Relaxed crystal structures

CaLaScHfO6 (Pc), relaxed in r2SCAN:
{"group": "Pn", "cell": {"a": 5.629, "b": 5.771, "c": 8.05, "beta": 90.09}, "sites": [["Ca", "2a", 0.989, 0.7986, 0.25], ["La", "2a", 0.0128, 0.706, 0.7488], ["Sc", "2a", 0.5029, 0.7509, 0.0005], ["Hf", "2a", 0.0026, 0.2483, -0.0018], ["O", "2a", 0.0989, 0.2125, 0.2478], ["O", "2a", 0.8995, 0.2822, 0.7513], ["O", "2a", 0.708, 0.046, 0.0516], ["O", "2a", 0.2997, 0.4499, 0.9476], ["O", "2a", 0.7048, 0.0443, 0.4461], ["O", "2a", 0.3031, 0.4553, 0.5535]]}

CaLaAlHfO6 (Pc), relaxed in r2SCAN:
{"group": "Pn", "cell": {"a": 5.503, "b": 5.544, "c": 7.805, "beta": 90.26}, "sites": [["Ca", "2a", 0.994, 0.7864, 0.25], ["La", "2a", 0.0095, 0.7242, 0.748], ["Al", "2a", 0.5035, 0.7496, -0.0005], ["Hf", "2a", 0.0032, 0.2503, -0.0023], ["O", "2a", 0.0749, 0.2312, 0.2583], ["O", "2a", 0.924, 0.2644, 0.7392], ["O", "2a", 0.7117, 0.0228, 0.0372], ["O", "2a", 0.2995, 0.4727, 0.9573], ["O", "2a", 0.7319, 0.0409, 0.461], ["O", "2a", 0.2789, 0.456, 0.5405]]}

CaLaLuO2F4 (P3m1), relaxed in r2SCAN:
{"group": "P3m1", "cell": {"a": 3.89, "c": 9.581}, "sites": [["Ca", "1a", 0, 0, 0], ["La", "1b", "1/3", "2/3", 0.365], ["Lu", "1c", "2/3", "1/3", 0.6672], ["O", "1c", "2/3", "1/3", 0.437], ["O", "1b", "1/3", "2/3", 0.6161], ["F", "1b", "1/3", "2/3", 0.0808], ["F", "1a", 0, 0, 0.2441], ["F", "1a", 0, 0, 0.763], ["F", "1c", "2/3", "1/3", 0.913]]}

CaLaLuHfO6 (Pc), relaxed in r2SCAN:
{"group": "Pn", "cell": {"a": 5.697, "b": 5.879, "c": 8.183, "beta": 89.96}, "sites": [["Ca", "2a", 0.986, 0.7993, 0.25], ["La", "2a", 0.0125, 0.7013, 0.748], ["Lu", "2a", 0.501, 0.7519, 0.0003], ["Hf", "2a", 0.0009, 0.2478, 0.998], ["O", "2a", 0.1083, 0.2032, 0.2417], ["O", "2a", 0.8878, 0.291, 0.7572], ["O", "2a", 0.7065, 0.0559, 0.0566], ["O", "2a", 0.2962, 0.4413, 0.9436], ["O", "2a", 0.6911, 0.0438, 0.4385], ["O", "2a", 0.3111, 0.4576, 0.5598]]}

CaLaGaHfO6 (Pc), relaxed in r2SCAN:
{"group": "Pn", "cell": {"a": 5.548, "b": 5.631, "c": 7.899, "beta": 90.27}, "sites": [["Ca", "2a", 0.992, 0.7944, 0.25], ["La", "2a", 0.0118, 0.7151, 0.748], ["Ga", "2a", 0.5039, 0.7492, -0.0004], ["Hf", "2a", 0.0034, 0.2491, 0.9975], ["O", "2a", 0.0846, 0.2242, 0.2536], ["O", "2a", 0.9138, 0.2711, 0.7438], ["O", "2a", 0.7098, 0.0328, 0.0425], ["O", "2a", 0.3014, 0.4613, 0.9526], ["O", "2a", 0.7205, 0.0432, 0.4551], ["O", "2a", 0.2909, 0.455, 0.5459]]}

CaLaScHfO6 (P21), relaxed in r2SCAN:
{"group": "P2_1", "cell": {"a": 5.634, "b": 5.761, "c": 8.056, "beta": 90.09}, "sites": [["Ca", "2a", 0.74, 0.049, 0.001], ["La", "2a", 0.7612, 0.96, 0.4998], ["Sc", "2a", 0.2512, 0.0036, 0.7587], ["Hf", "2a", 0.7488, 0.504, 0.7608], ["O", "2a", 0.8568, 0.4582, 0.999], ["O", "2a", 0.6572, 0.5291, 0.5023], ["O", "2a", 0.4489, 0.3082, 0.7989], ["O", "2a", 0.0409, 0.7113, 0.6955], ["O", "2a", 0.4441, 0.305, 0.1991], ["O", "2a", 0.043, 0.7155, 0.3061]]}

CaLaBiO2F4 (P3m1), relaxed in PBE0:
{"group": "P3m1", "cell": {"a": 3.982, "c": 9.876}, "sites": [["Ca", "1a", 0, 0, 0], ["La", "1b", "1/3", "2/3", 0.3472], ["Bi", "1c", "2/3", "1/3", 0.6493], ["O", "1c", "2/3", "1/3", 0.4231], ["O", "1b", "1/3", "2/3", 0.5931], ["F", "1b", "1/3", "2/3", 0.0949], ["F", "1a", 0, 0, 0.2467], ["F", "1a", 0, 0, 0.769], ["F", "1c", "2/3", "1/3", 0.9441]]}

CaLaBiO2F4 (I4mm), relaxed in PBE0:
{"group": "I4mm", "cell": {"a": 3.988, "c": 17.113}, "sites": [["Ca", "2a", 0, 0, 0], ["La", "2a", 0, 0, 0.6795], ["Bi", "2a", 0, 0, 0.3259], ["O", "4b", 0, 0.5, 0.2584], ["F", "4b", 0, 0.5, 0.0888], ["F", "4b", 0, 0.5, 0.4306]]}

CaPbLaOF5 (P3m1), relaxed in PBE0:
{"group": "P3m1", "cell": {"a": 4.049, "c": 9.952}, "sites": [["Ca", "1a", 0, 0, 0], ["La", "1b", "1/3", "2/3", 0.3368], ["Pb", "1c", "2/3", "1/3", 0.6627], ["O", "1c", "2/3", "1/3", 0.4094], ["F", "1b", "1/3", "2/3", 0.5838], ["F", "1b", "1/3", "2/3", 0.0891], ["F", "1a", 0, 0, 0.2364], ["F", "1a", 0, 0, 0.7682], ["F", "1c", "2/3", "1/3", 0.9445]]}

LiCaLaWO6 (Pc), relaxed in PBE0:
{"group": "Pn", "cell": {"a": 5.502, "b": 5.714, "c": 7.762, "beta": 90.29}, "sites": [["Ca", "2a", 0.992, 0.8069, 0.25], ["La", "2a", 0.0139, 0.6922, 0.7461], ["Li", "2a", 0.5028, 0.7662, -0.0004], ["W", "2a", 0.0041, 0.2419, 0.9976], ["O", "2a", 0.0927, 0.2132, 0.2357], ["O", "2a", 0.9092, 0.2758, 0.7623], ["O", "2a", 0.7219, 0.0588, 0.0427], ["O", "2a", 0.2877, 0.4262, 0.9537], ["O", "2a", 0.6881, 0.0337, 0.4489], ["O", "2a", 0.3284, 0.4763, 0.5516]]}

LiCaLaWO6 (Pc), relaxed in r2SCAN:
{"group": "Pn", "cell": {"a": 5.504, "b": 5.682, "c": 7.778, "beta": 90.24}, "sites": [["Ca", "2a", 0.992, 0.8069, 0.25], ["La", "2a", 0.0133, 0.6982, 0.7459], ["Li", "2a", 0.5038, 0.7588, -0.0016], ["W", "2a", 0.0044, 0.2441, 0.9966], ["O", "2a", 0.0897, 0.2166, 0.2361], ["O", "2a", 0.91, 0.2744, 0.7607], ["O", "2a", 0.7233, 0.0552, 0.0408], ["O", "2a", 0.2892, 0.4305, 0.953], ["O", "2a", 0.6935, 0.0326, 0.4499], ["O", "2a", 0.3258, 0.4729, 0.5499]]}

LiCaLaTeO6 (Pc), relaxed in r2SCAN:
{"group": "Pn", "cell": {"a": 5.537, "b": 5.655, "c": 7.845, "beta": 90.21}, "sites": [["Ca", "2a", 0.992, 0.801, 0.25], ["La", "2a", 0.0135, 0.7063, 0.7474], ["Li", "2a", 0.5042, 0.7569, 0.9998], ["Te", "2a", 0.0039, 0.247, 0.9976], ["O", "2a", 0.0851, 0.2193, 0.2356], ["O", "2a", 0.9131, 0.2724, 0.7614], ["O", "2a", 0.7265, 0.0509, 0.0391], ["O", "2a", 0.2845, 0.4392, 0.954], ["O", "2a", 0.6976, 0.0284, 0.4524], ["O", "2a", 0.3171, 0.4728, 0.5479]]}

BaCaLaZnO4F (Fmmm), relaxed in PBE0:
{"group": "Fmmm", "cell": {"a": 9.554, "b": 9.551, "c": 11.479}, "sites": [["Ba", "8f", 0.25, 0.25, 0.25], ["La", "8g", 0.1667, 0, 0], ["Ca", "8h", 0, 0.3368, 0], ["Zn", "8i", 0, 0, 0.2514], ["O", "16n", 0.3509, 0, 0.1311], ["O", "16m", 0, 0.1488, 0.13], ["F", "8e", 0.25, 0.25, 0]]}

CaLaInSnO6 (Pc), relaxed in r2SCAN:
{"group": "Pn", "cell": {"a": 5.64, "b": 5.817, "c": 8.091, "beta": 90.03}, "sites": [["Ca", "2a", 0.986, 0.804, 0.25], ["La", "2a", 0.0145, 0.7014, 0.7487], ["In", "2a", 0.5021, 0.751, 0.0001], ["Sn", "2a", 0.002, 0.249, 0.9981], ["O", "2a", 0.1033, 0.2064, 0.2427], ["O", "2a", 0.8915, 0.2881, 0.7556], ["O", "2a", 0.7088, 0.0525, 0.0528], ["O", "2a", 0.2989, 0.4434, 0.9445], ["O", "2a", 0.6966, 0.0407, 0.4414], ["O", "2a", 0.3118, 0.456, 0.5574]]}

LiCaLaWO6 (P21), relaxed in r2SCAN:
{"group": "P2_1", "cell": {"a": 5.503, "b": 5.662, "c": 7.804, "beta": 90.33}, "sites": [["Ca", "2a", 0.7349, 0.053, 0.0063], ["La", "2a", 0.7585, 0.9484, 0.5004], ["Li", "2a", 0.2439, -0.0029, 0.7566], ["W", "2a", 0.7536, 0.4963, 0.7654], ["O", "2a", 0.8514, 0.4603, 0.9912], ["O", "2a", 0.6668, 0.5206, 0.5155], ["O", "2a", 0.4724, 0.308, 0.7956], ["O", "2a", 0.0343, 0.6881, 0.7077], ["O", "2a", 0.4267, 0.2778, 0.1964], ["O", "2a", 0.0547, 0.7217, 0.3]]}

LiCaLaWO6 (P21), relaxed in r2SCAN:
{"group": "P2_1", "cell": {"a": 5.741, "b": 5.793, "c": 8.361, "beta": 84.06}, "sites": [["Li", "2a", 0.5567, 0.16, -0.0052], ["La", "2a", 0.7518, 1.004, 0.5], ["Ca", "2a", 0.2057, -0.0298, 0.7706], ["W", "2a", 0.7151, 0.4602, 0.7413], ["O", "2a", 0.7321, 0.4618, 0.9615], ["O", "2a", 0.6606, 0.4359, 0.5062], ["O", "2a", 0.5509, 0.17, 0.7628], ["O", "2a", -0.0794, 0.7141, 0.6858], ["O", "2a", 0.5625, 0.1342, 0.2361], ["O", "2a", 0.0127, 0.7618, 0.323]]}

NaCaLaWO6 (P21), relaxed in r2SCAN:
{"group": "P2_1", "cell": {"a": 5.658, "b": 5.773, "c": 8.239, "beta": 89.71}, "sites": [["Na", "2a", 0.747, 0.16, 0.0019], ["La", "2a", 0.7593, 1.085, 0.4998], ["Ca", "2a", 0.2485, 0.1291, 0.7657], ["W", "2a", 0.7462, 0.6335, 0.7585], ["O", "2a", 0.8459, 0.5885, 0.9665], ["O", "2a", 0.6555, 0.6637, 0.5127], ["O", "2a", 0.4646, 0.4677, 0.7769], ["O", "2a", 0.0185, 0.8252, 0.6873], ["O", "2a", 0.4071, 0.4211, 0.2108], ["O", "2a", 0.0624, 0.8712, 0.3169]]}

LiCaLaWO6 (P-1), relaxed in r2SCAN:
{"group": "P-1", "cell": {"a": 5.507, "b": 5.641, "c": 7.848, "alpha": 89.81, "beta": 90.14, "gamma": 91.18}, "sites": [["Ca", "2i", 0.9917, 0.0497, 0.2533], ["La", "2i", 0.5102, 0.5488, 0.2487], ["Li", "1d", 0.5, 0, 0], ["Li", "1g", 0, 0.5, 0.5], ["W", "1c", 0, 0.5, 0], ["W", "1f", 0.5, 0, 0.5], ["O", "2i", 0.0815, 0.4599, 0.2363], ["O", "2i", 0.4078, 0.983, 0.2641], ["O", "2i", 0.7092, 0.3113, 0.0344], ["O", "2i", 0.7763, 0.8119, 0.4498], ["O", "2i", 0.6878, 0.2871, 0.4589], ["O", "2i", 0.8188, 0.7759, 0.0563]]}
